Relaxed structures: Ca3As2P

A uniaxial stress strained Ca3As2P along [0001]. Positive strain is tensile. Indices refer to the conventional cell of the ordered crystal (P-62m). The atoms and the rest of the lattice relaxed, so that the only stress is the imposed one.

Ca3As2P (P-62m), -1.5% uniaxial strain along [0001], relaxed in r2SCAN:
{"group": "P-62m", "cell": {"a": 7.801, "c": 5.76}, "sites": [["As", "4h", "1/3", "2/3", 0.2203], ["Ca", "3f", 0, 0.3077, 0], ["Ca", "3g", 0, 0.6532, 0.5], ["P", "2e", 0, 0, 0.3032]]}

Ca3As2P (P-62m), -1.5% uniaxial strain along [0001], relaxed in PBEsol:
{"group": "P-62m", "cell": {"a": 7.749, "c": 5.653}, "sites": [["As", "4h", "1/3", "2/3", 0.2268], ["Ca", "3f", 0, 0.3098, 0], ["Ca", "3g", 0, 0.6559, 0.5], ["P", "2e", 0, 0, 0.299]]}

Ca3As2P (P-62m), -1.5% uniaxial strain along [0001], relaxed in HSE06:
{"group": "P-62m", "cell": {"a": 7.817, "c": 5.75}, "sites": [["As", "4h", "1/3", "2/3", 0.2204], ["Ca", "3f", 0, 0.3077, 0], ["Ca", "3g", 0, 0.6539, 0.5], ["P", "2e", 0, 0, 0.3028]]}

Ca3As2P (P-62m), -0.75% uniaxial strain along [0001], relaxed in r2SCAN:
{"group": "P-62m", "cell": {"a": 7.79, "c": 5.804}, "sites": [["As", "4h", "1/3", "2/3", 0.2187], ["Ca", "3f", 0, 0.3069, 0], ["Ca", "3g", 0, 0.6526, 0.5], ["P", "2e", 0, 0, 0.3046]]}

Ca3As2P (P-62m), -0.75% uniaxial strain along [0001], relaxed in PBEsol:
{"group": "P-62m", "cell": {"a": 7.737, "c": 5.696}, "sites": [["As", "4h", "1/3", "2/3", 0.2249], ["Ca", "3f", 0, 0.3089, 0], ["Ca", "3g", 0, 0.6551, 0.5], ["P", "2e", 0, 0, 0.3005]]}

Ca3As2P (P-62m), -0.75% uniaxial strain along [0001], relaxed in HSE06:
{"group": "P-62m", "cell": {"a": 7.807, "c": 5.794}, "sites": [["As", "4h", "1/3", "2/3", 0.219], ["Ca", "3f", 0, 0.307, 0], ["Ca", "3g", 0, 0.6533, 0.5], ["P", "2e", 0, 0, 0.3041]]}

Ca3As2P (P-62m), +0.75% uniaxial strain along [0001], relaxed in r2SCAN:
{"group": "P-62m", "cell": {"a": 7.769, "c": 5.892}, "sites": [["As", "4h", "1/3", "2/3", 0.216], ["Ca", "3f", 0, 0.3057, 0], ["Ca", "3g", 0, 0.6515, 0.5], ["P", "2e", 0, 0, 0.307]]}

Ca3As2P (P-62m), +0.75% uniaxial strain along [0001], relaxed in PBEsol:
{"group": "P-62m", "cell": {"a": 7.713, "c": 5.782}, "sites": [["As", "4h", "1/3", "2/3", 0.2212], ["Ca", "3f", 0, 0.307, 0], ["Ca", "3g", 0, 0.6536, 0.5], ["P", "2e", 0, 0, 0.3035]]}

Ca3As2P (P-62m), +0.75% uniaxial strain along [0001], relaxed in HSE06:
{"group": "P-62m", "cell": {"a": 7.786, "c": 5.882}, "sites": [["As", "4h", "1/3", "2/3", 0.2162], ["Ca", "3f", 0, 0.3056, 0], ["Ca", "3g", 0, 0.6522, 0.5], ["P", "2e", 0, 0, 0.3066]]}

Ca3As2P (P-62m), +1.5% uniaxial strain along [0001], relaxed in r2SCAN:
{"group": "P-62m", "cell": {"a": 7.759, "c": 5.936}, "sites": [["As", "4h", "1/3", "2/3", 0.2147], ["Ca", "3f", 0, 0.305, 0], ["Ca", "3g", 0, 0.651, 0.5], ["P", "2e", 0, 0, 0.3082]]}

Ca3As2P (P-62m), +1.5% uniaxial strain along [0001], relaxed in PBEsol:
{"group": "P-62m", "cell": {"a": 7.702, "c": 5.825}, "sites": [["As", "4h", "1/3", "2/3", 0.2196], ["Ca", "3f", 0, 0.3062, 0], ["Ca", "3g", 0, 0.6529, 0.5], ["P", "2e", 0, 0, 0.3049]]}

Ca3As2P (P-62m), +1.5% uniaxial strain along [0001], relaxed in HSE06:
{"group": "P-62m", "cell": {"a": 7.776, "c": 5.925}, "sites": [["As", "4h", "1/3", "2/3", 0.2149], ["Ca", "3f", 0, 0.305, 0], ["Ca", "3g", 0, 0.6517, 0.5], ["P", "2e", 0, 0, 0.3078]]}

Ca3As2P (P-62m), +1.5% uniaxial strain along [0001], other dimensions held, relaxed in r2SCAN:
{"group": "P-62m", "cell": {"a": 7.779, "c": 5.936}, "sites": [["As", "4h", "1/3", "2/3", 0.2147], ["Ca", "3f", 0, 0.3053, 0], ["Ca", "3g", 0, 0.6513, 0.5], ["P", "2e", 0, 0, 0.3081]]}

Ca3As2P (P-62m), +1.5% uniaxial strain along [0001], other dimensions held, relaxed in PBEsol:
{"group": "P-62m", "cell": {"a": 7.725, "c": 5.825}, "sites": [["As", "4h", "1/3", "2/3", 0.22], ["Ca", "3f", 0, 0.3066, 0], ["Ca", "3g", 0, 0.6532, 0.5], ["P", "2e", 0, 0, 0.3046]]}

Ca3As2P (P-62m), +1.5% uniaxial strain along [0001], other dimensions held, relaxed in HSE06:
{"group": "P-62m", "cell": {"a": 7.797, "c": 5.925}, "sites": [["As", "4h", "1/3", "2/3", 0.215], ["Ca", "3f", 0, 0.3053, 0], ["Ca", "3g", 0, 0.652, 0.5], ["P", "2e", 0, 0, 0.3077]]}
